Relaxed structures: P4/mmm NbIr(101) on Pnma SrCaGe(001)

6 cells of NbIr(101) on 2 of SrCaGe(001), with [1-3-1] along [1-10]; the film is strained by +0.8% and −3.8% in the plane and +1.5% along its normal. The learned potential PET-MAD placed the film on the substrate, for up to three pairs of terminations. DFT then relaxed up to 6 Å on each side of the interface, with the rest of the substrate held and the rest of the film rigid, and the same atoms of each slab alone.

The interface (20 Ca, 20 Ge, 36 Ir, 36 Nb and 20 Sr atoms), relaxed in r2SCAN+rVV10:
132
Lattice="4.9227 8.089 0 -4.9227 8.089 0 0 0 50.4" pbc="T T F"
Sr -1.229 3.718 7.612
Sr -1.229 11.807 7.612
Ca -3.697 7.097 8.429
Ca 1.225 7.097 8.429
Ge -3.693 10.056 8.446
Ge 1.229 10.056 8.446
Ca -1.231 9.221 9.913
Ca 3.692 9.221 9.913
Ge -1.236 6.144 10.048
Ge 3.687 6.144 10.048
Sr 1.23 3.943 10.845
Sr 1.23 12.032 10.845
Sr -3.691 7.968 12.117
Sr 1.232 7.968 12.117
Ge -1.231 2.159 12.803
Ge -1.231 10.248 12.803
Ca -1.231 5.239 13.093
Ca -1.231 13.328 13.093
Ca 1.231 2.85 14.446
Ca 1.231 10.939 14.446
Ge 1.231 5.931 14.737
Ge 1.231 14.02 14.737
Sr -1.231 8.263 15.401
Sr 3.692 8.263 15.401
Sr -1.231 4.219 16.696
Sr -1.231 12.308 16.696
Ge -3.692 9.975 17.361
Ge 1.231 9.975 17.361
Ca -3.692 6.894 17.651
Ca 1.231 6.894 17.651
Ca -1.231 9.284 19.004
Ca 3.692 9.284 19.004
Ge -1.231 6.203 19.294
Ge 3.692 6.203 19.294
Sr 1.231 3.87 19.959
Sr 1.231 11.959 19.959
Sr -3.692 7.915 21.254
Sr 1.231 7.915 21.254
Ge -1.231 2.159 21.918
Ge -1.231 10.248 21.918
Ca -1.231 5.239 22.209
Ca -1.231 13.328 22.209
Ca 1.231 2.85 23.562
Ca 1.231 10.939 23.562
Ge 1.231 5.931 23.852
Ge 1.231 14.02 23.852
Sr 3.896 8.277 24.627
Sr -1.43 8.22 24.719
Sr -1.288 12.259 25.575
Sr -1.212 4.317 25.662
Ge 1.219 9.991 26.311
Ge -3.747 9.977 26.366
Ca 1.351 7.035 26.821
Sr 1.067 12.529 28.189
Ca -3.665 7.759 28.324
Ge -1.048 6.224 28.513
Ca -0.701 9.279 28.459
Ca 3.159 9.648 28.492
Sr 1.251 3.903 28.619
Ge 3.52 6.333 28.979
Nb 0.631 6.468 30.817
Nb -1.891 5.116 30.875
Ir -1.907 7.79 30.873
Ir 0.553 14.378 30.928
Ir 0.588 9.138 31.12
Ir -1.854 13.014 31.074
Nb 2.979 7.825 31.186
Nb -2.121 10.345 31.226
Nb 0.395 11.675 31.204
Nb 0.458 1.046 31.251
Ir 2.96 10.59 31.3
Ir 0.48 3.82 31.407
Ir -0.869 6.031 33.154
Nb -3.268 7.426 33.324
Ir 1.596 12.79 33.279
Ir 1.529 7.416 33.359
Nb -0.903 8.722 33.392
Ir -0.933 11.495 33.444
Nb -0.741 14.231 33.382
Nb 1.713 4.846 33.48
Ir 3.98 8.81 33.475
Nb 1.511 10.047 33.548
Ir -3.405 10.159 33.503
Nb -0.886 3.397 33.596
Ir 0.636 3.438 35.754
Nb -1.826 4.786 35.754
Nb 0.636 6.134 35.754
Ir -1.826 7.482 35.754
Nb 3.097 7.482 35.754
Nb -4.287 8.831 35.754
Ir 0.636 8.831 35.754
Nb -1.825 10.179 35.754
Ir 3.097 10.179 35.754
Nb 0.636 11.527 35.754
Ir -1.826 12.875 35.754
Ir 0.636 14.223 35.754
Nb -0.235 2.172 38.083
Ir -0.235 4.868 38.083
Nb -2.696 6.216 38.083
Ir 2.227 6.216 38.083
Nb -0.235 7.565 38.083
Ir -2.696 8.913 38.083
Nb 2.227 8.913 38.083
Ir -0.235 10.261 38.083
Nb -2.696 11.609 38.083
Ir 2.227 11.609 38.083
Nb -0.235 12.957 38.083
Ir -0.235 15.654 38.083
Nb -1.172 3.553 40.34
Nb 1.29 4.901 40.34
Nb 3.751 6.249 40.34
Nb -3.633 7.598 40.34
Nb -1.172 8.946 40.34
Nb 1.29 10.294 40.34
Ir -1.12 6.242 40.561
Ir 1.341 7.59 40.561
Ir 3.803 8.938 40.561
Ir -3.581 10.287 40.561
Ir -1.12 11.635 40.561
Ir 1.341 12.983 40.561
Ir 0.068 4.258 42.618
Ir 2.529 5.606 42.618
Ir -2.393 8.302 42.618
Ir 0.068 9.65 42.618
Ir 2.529 10.999 42.618
Ir 0.068 15.043 42.618
Nb 0.075 1.564 42.815
Nb -2.386 5.608 42.815
Nb 0.075 6.956 42.815
Nb 2.536 8.305 42.815
Nb -2.386 11.001 42.815
Nb 0.075 12.349 42.815

The strained slab of P4/mmm NbIr(101) alone (36 Ir and 36 Nb atoms), relaxed in r2SCAN+rVV10:
72
Lattice="4.9227 8.089 0 -4.9227 8.089 0 0 0 25.6" pbc="T T F"
Nb 0.337 1.394 6.866
Nb -2.125 5.438 6.867
Nb 0.337 6.787 6.866
Nb 2.798 8.135 6.866
Nb -2.124 10.831 6.866
Nb 0.336 12.179 6.866
Ir 0.335 4.081 7.133
Ir 2.796 5.429 7.133
Ir -2.126 8.125 7.133
Ir 0.335 9.473 7.133
Ir 2.796 10.821 7.133
Ir 0.335 14.866 7.133
Ir -0.946 6.161 9.162
Ir 1.515 7.51 9.162
Ir 3.976 8.858 9.162
Ir -3.408 10.206 9.162
Ir -0.946 11.554 9.162
Ir 1.515 12.902 9.162
Nb -0.902 3.475 9.396
Nb 1.559 4.823 9.396
Nb -3.363 7.52 9.396
Nb -0.902 8.868 9.396
Nb 1.559 10.216 9.396
Nb -0.902 14.261 9.396
Ir 0.616 3.49 11.634
Nb -1.845 4.838 11.634
Nb 0.616 6.186 11.634
Ir -1.845 7.534 11.634
Nb 3.077 7.534 11.634
Nb -4.307 8.882 11.634
Ir 0.616 8.882 11.634
Nb -1.845 10.23 11.634
Ir 3.077 10.23 11.634
Nb 0.616 11.579 11.634
Ir -1.845 12.927 11.634
Ir 0.616 14.275 11.634
Nb -0.254 2.224 13.963
Ir -0.254 4.92 13.963
Nb -2.716 6.268 13.963
Ir 2.207 6.268 13.963
Nb -0.254 7.616 13.963
Ir -2.716 8.964 13.963
Nb 2.207 8.964 13.963
Ir -0.254 10.313 13.963
Nb -2.716 11.661 13.963
Ir 2.207 11.661 13.963
Nb -0.254 13.009 13.963
Ir -0.254 15.705 13.963
Nb -1.191 3.605 16.221
Nb 1.27 4.953 16.221
Nb 3.731 6.301 16.221
Nb -3.653 7.649 16.221
Nb -1.191 8.998 16.221
Nb 1.27 10.346 16.221
Ir 1.322 2.249 16.442
Ir -1.14 6.294 16.442
Ir 1.322 7.642 16.442
Ir 3.783 8.99 16.442
Ir -1.14 11.686 16.442
Ir 1.322 13.034 16.442
Ir 0.048 4.309 18.499
Ir 2.509 5.657 18.499
Ir -2.413 8.354 18.499
Ir 0.048 9.702 18.499
Ir 2.51 11.05 18.499
Ir 0.048 15.095 18.499
Nb 0.055 1.615 18.696
Nb -2.406 5.66 18.696
Nb 0.055 7.008 18.696
Nb 2.517 8.356 18.696
Nb -2.406 11.053 18.696
Nb 0.055 12.401 18.696
